Relaxed structures: Fm-3m VN(100) on P4/mmm MnGa(001)

1 cell of VN(100) on 1 of MnGa(001), with [01-1] along [100]; the film is strained by −4.6% and −4.6% in the plane and +3.0% along its normal. The learned potential PET-MAD placed the film on the substrate, for up to three pairs of terminations. DFT then relaxed up to 6 Å on each side of the interface, with the rest of the substrate held and the rest of the film rigid, and the same atoms of each slab alone.

The interface (4 Ga, 4 Mn, 6 N and 6 V atoms), relaxed in r2SCAN+rVV10:
20
Lattice="2.7659 0 0 0 2.7659 0 0 0 40.32" pbc="T T F"
Ga 1.383 1.383 7.441
Mn 0 0 9.261
Ga 1.383 1.383 11.082
Mn 0 0 12.903
Ga 1.383 1.383 14.724
Mn 0 2.765 16.559
Ga 1.383 1.382 18.395
Mn 0 2.764 20.108
N 0.001 2.763 22.084
V 1.384 1.38 22.226
V 0.001 2.762 24.197
N 1.384 1.379 24.311
N 0.001 2.762 26.398
V 1.384 1.379 26.549
N 1.384 1.379 28.591
V 0.001 2.762 28.591
N 0.002 2.757 30.663
V 1.384 1.374 30.885
V 0.006 0 32.68
N 1.39 1.383 32.978

The slab of P4/mmm MnGa(001) alone (4 Ga and 4 Mn atoms), relaxed in r2SCAN+rVV10:
8
Lattice="2.7659 0 0 0 2.7659 0 0 0 25.92" pbc="T T F"
Ga 1.383 1.383 6.587
Mn 0 0 8.408
Ga 1.383 1.383 10.229
Mn 0 0 12.05
Ga 1.383 1.383 13.87
Mn 0 0 15.691
Ga 1.383 1.383 17.512
Mn 0 0 19.333

The strained slab of Fm-3m VN(100) alone (6 N and 6 V atoms), relaxed in r2SCAN+rVV10:
12
Lattice="2.7659 0 0 0 2.7659 0 0 0 24" pbc="T T F"
N 0.01 2.602 6.451
V 1.393 1.221 6.78
V 0.01 2.606 8.578
N 1.393 1.224 8.755
N 0.01 2.615 10.794
V 1.393 1.235 11.102
N 1.393 1.242 13.04
V 0.01 2.625 13.04
N 0.011 2.619 15.112
V 1.393 1.237 15.334
V 0.015 2.629 17.129
N 1.398 1.246 17.427
